Relaxed structures: I4/mcm CoSn2(110) on Fm-3m Cu(111)

3 cells of CoSn2(110) on 13 of Cu(111), with [1-13] along [3-41]; the film is strained by +2.3% and −3.0% in the plane and +0.5% along its normal. The learned potential PET-MAD placed the film on the substrate, for up to three pairs of terminations. DFT then relaxed up to 6 Å on each side of the interface, with the rest of the substrate held and the rest of the film rigid, and the same atoms of each slab alone.

The interface (18 Co, 78 Cu and 36 Sn atoms), relaxed in r2SCAN+rVV10:
132
Lattice="-2.5239 8.7432 0 -6.3098 -6.5574 0 0 0 38.4" pbc="T T F"
Cu -6.309 -3.648 7.29
Cu -3.785 -3.648 7.29
Cu -7.571 -1.462 7.29
Cu -5.047 -1.462 7.29
Cu -2.523 -1.462 7.29
Cu -6.309 0.724 7.29
Cu -3.785 0.724 7.29
Cu -1.261 0.724 7.29
Cu -7.571 2.909 7.29
Cu -5.047 2.909 7.29
Cu -2.523 2.909 7.29
Cu -3.785 5.095 7.29
Cu -2.523 7.281 7.29
Cu -6.31 -5.106 9.317
Cu -5.048 -2.92 9.317
Cu -6.31 -0.734 9.317
Cu -3.786 -0.734 9.317
Cu -1.262 -0.734 9.317
Cu -7.572 1.452 9.317
Cu -5.048 1.452 9.317
Cu -2.524 1.452 9.317
Cu -6.31 3.638 9.317
Cu -3.786 3.638 9.317
Cu -1.262 3.638 9.317
Cu -5.048 5.823 9.317
Cu -2.524 5.823 9.317
Cu -5.043 -4.369 11.35
Cu -6.305 -2.184 11.35
Cu -3.781 -2.184 11.35
Cu -7.567 0.002 11.35
Cu -5.043 0.002 11.35
Cu -2.519 0.002 11.35
Cu -8.829 2.188 11.35
Cu -6.305 2.188 11.35
Cu -3.781 2.188 11.35
Cu -1.257 2.188 11.35
Cu -5.043 4.374 11.35
Cu -2.519 4.374 11.35
Cu -3.781 6.559 11.35
Cu -6.312 -3.629 13.413
Cu -3.788 -3.617 13.413
Cu -7.587 -1.441 13.402
Cu -5.065 -1.448 13.394
Cu -2.517 -1.43 13.404
Cu -6.306 0.749 13.403
Cu -1.251 0.728 13.419
Cu -3.793 0.75 13.404
Cu -7.572 2.94 13.383
Cu -5.056 2.919 13.407
Cu -2.504 2.918 13.373
Cu -3.807 5.108 13.407
Cu -2.521 7.287 13.417
Cu -6.342 -0.687 15.439
Cu -3.849 -0.72 15.415
Cu -2.515 1.463 15.421
Cu -7.562 1.553 15.415
Cu -3.72 3.59 15.394
Cu -6.309 3.684 15.442
Cu -6.29 -5.071 15.47
Cu -5.05 -2.889 15.477
Cu -1.195 -0.733 15.513
Cu -5.05 1.485 15.518
Cu -1.264 3.696 15.457
Cu -2.604 5.795 15.476
Cu -5.065 5.935 15.471
Cu -4.864 4.39 17.245
Cu -2.61 -0.074 17.316
Cu -7.709 0.162 17.295
Cu -1.25 2.27 17.403
Cu -6.298 -2.166 17.49
Cu -5.074 -4.302 17.586
Cu -3.806 -2.166 17.642
Cu -5.087 0.016 17.566
Cu -6.312 2.27 17.573
Cu -6.312 -6.445 17.702
Cu -3.776 2.152 17.651
Cu -2.502 4.399 17.732
Cu -3.769 6.605 17.863
Sn -6.907 -0.595 19.459
Sn -1.931 0.927 19.458
Sn -5.772 4.514 19.468
Co -5.733 -4.997 20.081
Co -5.081 -2.415 20.07
Co -4.401 0.183 20.098
Co -3.81 2.767 20.138
Co -3.208 5.277 20.104
Co -2.533 7.766 20.067
Sn -2.563 -1.656 20.593
Sn -1.28 3.443 20.64
Sn -6.326 1.961 20.665
Sn -4.678 -3.859 22.271
Sn -5.462 -0.941 22.269
Sn -0.449 0.498 22.271
Sn -3.387 1.269 22.285
Sn -4.245 4.187 22.289
Sn -2.121 6.341 22.273
Sn -2.547 -1.665 23.667
Sn -6.335 1.976 23.681
Sn -1.288 3.438 23.677
Co -5.703 -4.944 24.476
Co -5.074 -2.393 24.473
Co -4.441 0.156 24.476
Co -3.812 2.707 24.473
Co -3.179 5.256 24.476
Co -2.55 7.807 24.473
Sn -6.965 -0.572 25.227
Sn -1.917 0.886 25.227
Sn -5.703 4.529 25.227
Sn -6.149 -3.479 26.695
Sn -3.997 -1.307 26.695
Sn -4.887 1.622 26.695
Sn -7.782 2.336 26.695
Sn -2.735 3.794 26.695
Sn -3.625 6.722 26.695
Sn -6.966 -0.571 28.208
Sn -1.918 0.886 28.208
Sn -5.704 4.529 28.208
Co -5.069 -2.392 28.85
Co -3.808 2.709 28.85
Co -2.546 7.809 28.85
Co -5.705 -4.94 28.852
Co -4.443 0.16 28.852
Co -3.181 5.26 28.852
Sn -2.546 -1.665 29.77
Sn -6.332 1.978 29.77
Sn -1.284 3.435 29.77
Sn -4.676 -3.844 31.168
Sn -5.465 -0.944 31.169
Sn -0.417 0.514 31.169
Sn -3.414 1.256 31.168
Sn -4.203 4.157 31.169
Sn -2.152 6.356 31.168

The strained slab of I4/mcm CoSn2(110) alone (18 Co and 36 Sn atoms), relaxed in r2SCAN+rVV10:
54
Lattice="-2.5239 8.7432 0 -6.3098 -6.5574 0 0 0 25.6" pbc="T T F"
Sn -6.953 -0.58 6.799
Sn -1.905 0.877 6.799
Sn -5.691 4.52 6.799
Co -5.689 -4.954 7.815
Co -5.057 -2.402 7.815
Co -4.427 0.146 7.815
Co -3.795 2.698 7.815
Co -3.165 5.247 7.815
Co -2.533 7.798 7.815
Sn -2.533 -1.674 8.174
Sn -6.318 1.969 8.174
Sn -1.271 3.426 8.174
Sn -4.611 -3.866 9.889
Sn -5.502 -0.939 9.889
Sn -0.454 0.518 9.889
Sn -3.349 1.234 9.889
Sn -4.24 4.161 9.889
Sn -2.087 6.334 9.889
Sn -2.532 -1.674 11.239
Sn -6.318 1.969 11.239
Sn -1.27 3.426 11.239
Co -5.686 -4.953 12.082
Co -5.057 -2.402 12.079
Co -4.424 0.147 12.082
Co -3.795 2.698 12.079
Co -3.162 5.247 12.082
Co -2.533 7.798 12.079
Sn -6.949 -0.58 12.833
Sn -1.901 0.877 12.833
Sn -5.686 4.52 12.833
Sn -6.133 -3.488 14.301
Sn -3.98 -1.316 14.302
Sn -4.871 1.613 14.301
Sn -7.766 2.327 14.302
Sn -2.718 3.785 14.302
Sn -3.609 6.713 14.301
Sn -6.949 -0.58 15.814
Sn -1.901 0.877 15.814
Sn -5.687 4.52 15.814
Co -5.688 -4.949 16.459
Co -5.053 -2.4 16.456
Co -4.426 0.151 16.459
Co -3.791 2.7 16.456
Co -3.164 5.252 16.459
Co -2.529 7.8 16.456
Sn -2.529 -1.674 17.377
Sn -6.315 1.969 17.377
Sn -1.267 3.426 17.377
Sn -4.659 -3.853 18.774
Sn -5.448 -0.952 18.775
Sn -0.401 0.505 18.775
Sn -3.397 1.247 18.774
Sn -4.186 4.148 18.775
Sn -2.135 6.348 18.774

The interface (18 Co, 78 Cu and 36 Sn atoms), relaxed in r2SCAN+rVV10:
132
Lattice="-2.5239 8.7432 0 -6.3098 -6.5574 0 0 0 38.4" pbc="T T F"
Cu -6.309 -3.648 6.627
Cu -3.785 -3.648 6.627
Cu -7.571 -1.462 6.627
Cu -5.047 -1.462 6.627
Cu -2.523 -1.462 6.627
Cu -6.309 0.724 6.627
Cu -3.785 0.724 6.627
Cu -1.261 0.724 6.627
Cu -7.571 2.909 6.627
Cu -5.047 2.909 6.627
Cu -2.523 2.909 6.627
Cu -3.785 5.095 6.627
Cu -2.523 7.281 6.627
Cu -6.31 -5.106 8.654
Cu -5.048 -2.92 8.654
Cu -6.31 -0.734 8.654
Cu -3.786 -0.734 8.654
Cu -1.262 -0.734 8.654
Cu -7.572 1.452 8.654
Cu -5.048 1.452 8.654
Cu -2.524 1.452 8.654
Cu -6.31 3.638 8.654
Cu -3.786 3.638 8.654
Cu -1.262 3.638 8.654
Cu -5.048 5.823 8.654
Cu -2.524 5.823 8.654
Cu -5.043 -4.369 10.687
Cu -6.305 -2.184 10.687
Cu -3.781 -2.184 10.687
Cu -7.567 0.002 10.687
Cu -5.043 0.002 10.687
Cu -2.519 0.002 10.687
Cu -8.829 2.188 10.687
Cu -6.305 2.188 10.687
Cu -3.781 2.188 10.687
Cu -1.257 2.188 10.687
Cu -5.043 4.374 10.687
Cu -2.519 4.374 10.687
Cu -3.781 6.559 10.687
Cu -6.309 -3.623 12.739
Cu -3.785 -3.63 12.734
Cu -5.045 -1.445 12.742
Cu -2.523 -1.437 12.734
Cu -6.302 0.723 12.736
Cu -3.786 0.737 12.735
Cu -1.264 0.746 12.729
Cu -7.566 2.922 12.721
Cu -5.048 2.922 12.745
Cu -2.532 2.925 12.738
Cu -2.518 7.285 12.737
Cu -7.575 -1.451 12.757
Cu -3.786 5.116 12.755
Cu -6.293 -5.084 14.745
Cu -5.059 -2.886 14.79
Cu -6.307 -0.73 14.811
Cu -3.791 -0.699 14.804
Cu -1.244 -0.7 14.759
Cu -7.528 1.46 14.756
Cu -5.035 1.468 14.78
Cu -2.536 1.467 14.785
Cu -1.285 3.639 14.8
Cu -6.306 3.683 14.777
Cu -3.793 3.678 14.799
Cu -2.509 5.843 14.842
Cu -5.062 5.89 14.782
Cu -8.713 2.185 16.733
Cu -5.048 -4.344 16.812
Cu -1.235 2.091 16.797
Cu -3.762 2.199 16.839
Cu -6.227 2.285 16.808
Cu -5.069 4.51 16.818
Cu -3.743 6.613 16.822
Cu -6.391 -2.224 16.862
Cu -3.887 -2.127 16.854
Cu -7.534 0.018 16.896
Cu -2.522 -0.011 16.852
Cu -5.07 0.057 16.882
Cu -2.55 4.376 16.914
Sn -0.823 0.168 19.038
Sn -2.601 -2.301 19.069
Sn -1.445 3.184 19.114
Sn -4.378 3.477 19.105
Sn -5.393 -1.389 19.155
Sn -6.795 1.433 19.181
Co -6.63 -2.497 21.107
Co -1.668 -1.061 21.064
Co -6.081 0.017 21.104
Co -1.073 1.546 21.071
Co -5.514 2.557 21.086
Co -4.779 5.069 21.086
Sn -4.816 -4.349 21.267
Sn -3.579 0.768 21.279
Sn -2.277 5.846 21.288
Sn -2.739 -2.165 23.095
Sn -5.569 -1.432 23.144
Sn -0.577 0.036 23.09
Sn -6.576 1.489 23.129
Sn -1.487 2.984 23.117
Sn -4.35 3.623 23.12
Sn -4.812 -4.345 24.559
Sn -3.55 0.755 24.559
Sn -2.288 5.855 24.559
Co -6.704 -2.525 25.314
Co -1.656 -1.067 25.314
Co -6.075 0.026 25.311
Co -1.027 1.483 25.311
Co -5.442 2.576 25.314
Co -4.813 5.126 25.311
Sn -4.181 -1.795 26.065
Sn -7.967 1.848 26.065
Sn -2.919 3.305 26.065
Sn -6.237 -3.993 27.516
Sn -7.173 -1.055 27.503
Sn -2.125 0.402 27.503
Sn -4.975 1.107 27.516
Sn -5.911 4.045 27.503
Sn -3.713 6.207 27.516
Sn -4.221 -1.784 29.354
Sn -8.007 1.859 29.354
Sn -2.959 3.317 29.354
Co -6.718 -2.543 29.554
Co -1.67 -1.086 29.554
Co -6.077 0.048 29.55
Co -1.029 1.505 29.55
Co -5.456 2.557 29.554
Co -4.815 5.148 29.55
Sn -7.77 -0.906 31.133
Sn -2.722 0.551 31.133
Sn -6.508 4.194 31.133
Sn -6.739 -3.868 31.816
Sn -5.476 1.232 31.816
Sn -4.215 6.332 31.816

The strained slab of I4/mcm CoSn2(110) alone (18 Co and 36 Sn atoms), relaxed in r2SCAN+rVV10:
54
Lattice="-2.5239 8.7432 0 -6.3098 -6.5574 0 0 0 26.88" pbc="T T F"
Sn -7.096 -3.765 6.72
Sn -2.472 -2.252 7.308
Sn -6.278 1.47 7.338
Sn -5.287 -1.527 7.542
Sn -0.272 -0.038 7.517
Sn -3.076 3.351 8.223
Co -6.803 -2.56 9.288
Co -1.096 1.573 9.289
Co -5.277 2.608 9.314
Co -4.676 5.037 9.311
Sn -4.755 -4.356 9.438
Co -1.619 -1.028 9.376
Co -6.051 -0.017 9.378
Sn -3.561 0.614 9.61
Sn -2.226 6 9.604
Sn -2.712 -2.189 11.338
Sn -6.481 1.524 11.339
Sn -5.6 -1.516 11.36
Sn -0.515 0.087 11.357
Sn -1.476 2.955 11.412
Sn -4.311 3.657 11.459
Sn -4.792 -4.343 12.825
Sn -3.53 0.757 12.825
Sn -2.268 5.857 12.825
Co -6.685 -2.522 13.58
Co -1.637 -1.065 13.58
Co -6.055 0.028 13.577
Co -1.008 1.485 13.577
Co -5.423 2.578 13.58
Co -4.793 5.128 13.577
Sn -4.161 -1.793 14.331
Sn -7.947 1.85 14.331
Sn -2.899 3.307 14.331
Sn -6.217 -3.991 15.781
Sn -7.153 -1.053 15.769
Sn -2.106 0.404 15.769
Sn -4.955 1.109 15.781
Sn -5.892 4.047 15.769
Sn -3.693 6.21 15.781
Sn -4.201 -1.781 17.62
Sn -7.987 1.862 17.62
Sn -2.939 3.319 17.62
Co -6.698 -2.541 17.82
Co -1.65 -1.083 17.82
Co -6.057 0.05 17.816
Co -1.01 1.507 17.816
Co -5.436 2.559 17.82
Co -4.795 5.15 17.816
Sn -7.751 -0.904 19.399
Sn -2.703 0.553 19.399
Sn -6.489 4.196 19.399
Sn -6.719 -3.866 20.081
Sn -5.457 1.234 20.081
Sn -4.195 6.334 20.081

The interface (18 Co, 78 Cu and 36 Sn atoms), relaxed in r2SCAN+rVV10:
132
Lattice="-2.5239 8.7432 0 -6.3098 -6.5574 0 0 0 38.4" pbc="T T F"
Cu -6.309 -3.648 7.074
Cu -3.785 -3.648 7.074
Cu -7.571 -1.462 7.074
Cu -5.047 -1.462 7.074
Cu -2.523 -1.462 7.074
Cu -6.309 0.724 7.074
Cu -3.785 0.724 7.074
Cu -1.261 0.724 7.074
Cu -7.571 2.909 7.074
Cu -5.047 2.909 7.074
Cu -2.523 2.909 7.074
Cu -3.785 5.095 7.074
Cu -2.523 7.281 7.074
Cu -6.31 -5.106 9.101
Cu -5.048 -2.92 9.101
Cu -6.31 -0.734 9.101
Cu -3.786 -0.734 9.101
Cu -1.262 -0.734 9.101
Cu -7.572 1.452 9.101
Cu -5.048 1.452 9.101
Cu -2.524 1.452 9.101
Cu -6.31 3.638 9.101
Cu -3.786 3.638 9.101
Cu -1.262 3.638 9.101
Cu -5.048 5.823 9.101
Cu -2.524 5.823 9.101
Cu -5.043 -4.369 11.134
Cu -6.305 -2.184 11.134
Cu -3.781 -2.184 11.134
Cu -7.567 0.002 11.134
Cu -5.043 0.002 11.134
Cu -2.519 0.002 11.134
Cu -8.829 2.188 11.134
Cu -6.305 2.188 11.134
Cu -3.781 2.188 11.134
Cu -1.257 2.188 11.134
Cu -5.043 4.374 11.134
Cu -2.519 4.374 11.134
Cu -3.781 6.559 11.134
Cu -6.311 -3.633 13.18
Cu -3.784 -3.621 13.181
Cu -7.572 -1.452 13.188
Cu -5.052 -1.445 13.176
Cu -2.527 -1.441 13.19
Cu -6.316 0.741 13.188
Cu -3.799 0.737 13.178
Cu -1.265 0.739 13.185
Cu -7.576 2.929 13.176
Cu -5.047 2.929 13.194
Cu -2.535 2.924 13.195
Cu -3.785 5.106 13.192
Cu -2.528 7.294 13.18
Cu -6.329 -5.094 15.231
Cu -5.061 -2.883 15.229
Cu -6.303 -0.71 15.23
Cu -3.808 -0.715 15.237
Cu -1.252 -0.72 15.24
Cu -7.588 1.494 15.223
Cu -5.06 1.482 15.241
Cu -2.556 1.453 15.219
Cu -1.269 3.649 15.231
Cu -6.322 3.693 15.212
Cu -2.508 5.838 15.236
Cu -5.041 5.853 15.236
Cu -3.791 3.663 15.291
Cu -5.129 -4.325 17.23
Cu -7.507 0.083 17.239
Cu -1.334 2.155 17.237
Cu -6.339 2.301 17.223
Cu -3.805 -2.179 17.293
Cu -6.324 -2.136 17.292
Cu -2.508 -0.058 17.251
Cu -5.032 0.025 17.325
Cu -3.812 2.211 17.32
Cu -5.043 4.41 17.319
Cu -2.502 4.375 17.329
Cu -3.712 6.554 17.265
Cu -0.007 0.027 17.351
Sn -6.995 -3.483 19.542
Sn -2.352 -1.966 19.55
Sn -5.998 1.293 19.545
Sn -6.621 4.284 19.55
Sn -2.003 5.855 19.546
Sn -2.942 1.002 19.555
Sn -0.06 0.074 20.789
Sn -5.153 -1.374 20.878
Sn -3.825 3.693 20.875
Co -3.239 -3.207 21.729
Co -2.684 -0.589 21.73
Co -7.143 0.419 21.71
Co -1.815 1.909 21.706
Co -6.275 2.906 21.719
Co -1.357 4.453 21.707
Sn -5.694 -3.966 22.446
Sn -3.287 6.298 22.445
Sn -4.483 1.158 22.462
Sn -3.685 -1.74 23.932
Sn -6.587 -1.028 23.913
Sn -1.514 0.435 23.913
Sn -7.456 1.893 23.911
Sn -2.392 3.354 23.913
Sn -5.293 4.068 23.927
Sn -5.749 -3.936 25.398
Sn -4.487 1.164 25.398
Sn -3.225 6.264 25.398
Co -3.227 -3.208 26.15
Co -7.013 0.435 26.15
Co -1.965 1.892 26.15
Co -2.594 -0.658 26.153
Co -6.38 2.985 26.153
Co -1.332 4.442 26.153
Sn -5.119 -1.386 26.971
Sn -0.071 0.071 26.971
Sn -3.857 3.714 26.971
Sn -4.3 -4.295 28.337
Sn -2.153 -2.121 28.34
Sn -3.038 0.805 28.337
Sn -5.939 1.522 28.34
Sn -0.891 2.979 28.34
Sn -1.776 5.905 28.337
Sn -5.117 -1.387 30.058
Sn -0.07 0.07 30.058
Sn -3.856 3.713 30.058
Co -3.228 -3.214 30.401
Co -2.595 -0.658 30.402
Co -7.014 0.429 30.401
Co -1.966 1.887 30.401
Co -6.381 2.985 30.402
Co -1.333 4.442 30.402
Sn -5.757 -3.936 31.404
Sn -4.495 1.164 31.404
Sn -3.233 6.264 31.404

The strained slab of I4/mcm CoSn2(110) alone (18 Co and 36 Sn atoms), relaxed in r2SCAN+rVV10:
54
Lattice="-2.5239 8.7432 0 -6.3098 -6.5574 0 0 0 25.6" pbc="T T F"
Sn -4.26 -4.306 6.823
Sn -2.196 -2.11 6.823
Sn -2.998 0.795 6.823
Sn -5.982 1.533 6.823
Sn -0.934 2.99 6.823
Sn -1.736 5.895 6.823
Sn -5.121 -1.386 8.211
Sn -0.073 0.071 8.211
Sn -3.859 3.714 8.211
Co -3.228 -3.207 9.12
Co -2.595 -0.657 9.12
Co -7.014 0.436 9.12
Co -1.966 1.893 9.12
Co -6.381 2.986 9.12
Co -1.333 4.443 9.12
Sn -5.751 -3.936 9.773
Sn -4.49 1.164 9.773
Sn -3.228 6.264 9.773
Sn -3.675 -1.744 11.296
Sn -6.565 -1.029 11.296
Sn -1.518 0.429 11.296
Sn -7.461 1.899 11.296
Sn -2.413 3.357 11.296
Sn -5.303 4.072 11.296
Sn -5.751 -3.936 12.762
Sn -4.489 1.164 12.762
Sn -3.227 6.264 12.762
Co -3.228 -3.208 13.514
Co -2.596 -0.658 13.517
Co -7.014 0.435 13.514
Co -1.966 1.892 13.514
Co -6.382 2.985 13.517
Co -1.334 4.442 13.517
Sn -5.12 -1.386 14.335
Sn -0.072 0.071 14.335
Sn -3.858 3.714 14.335
Sn -4.301 -4.295 15.702
Sn -2.154 -2.121 15.704
Sn -3.04 0.805 15.702
Sn -5.94 1.522 15.704
Sn -0.892 2.979 15.704
Sn -1.778 5.905 15.702
Sn -5.119 -1.387 17.423
Sn -0.071 0.07 17.423
Sn -3.857 3.713 17.423
Co -3.23 -3.214 17.766
Co -2.597 -0.658 17.767
Co -7.016 0.429 17.766
Co -1.968 1.886 17.766
Co -6.383 2.985 17.767
Co -1.335 4.442 17.767
Sn -5.759 -3.936 18.769
Sn -4.497 1.164 18.769
Sn -3.235 6.264 18.769
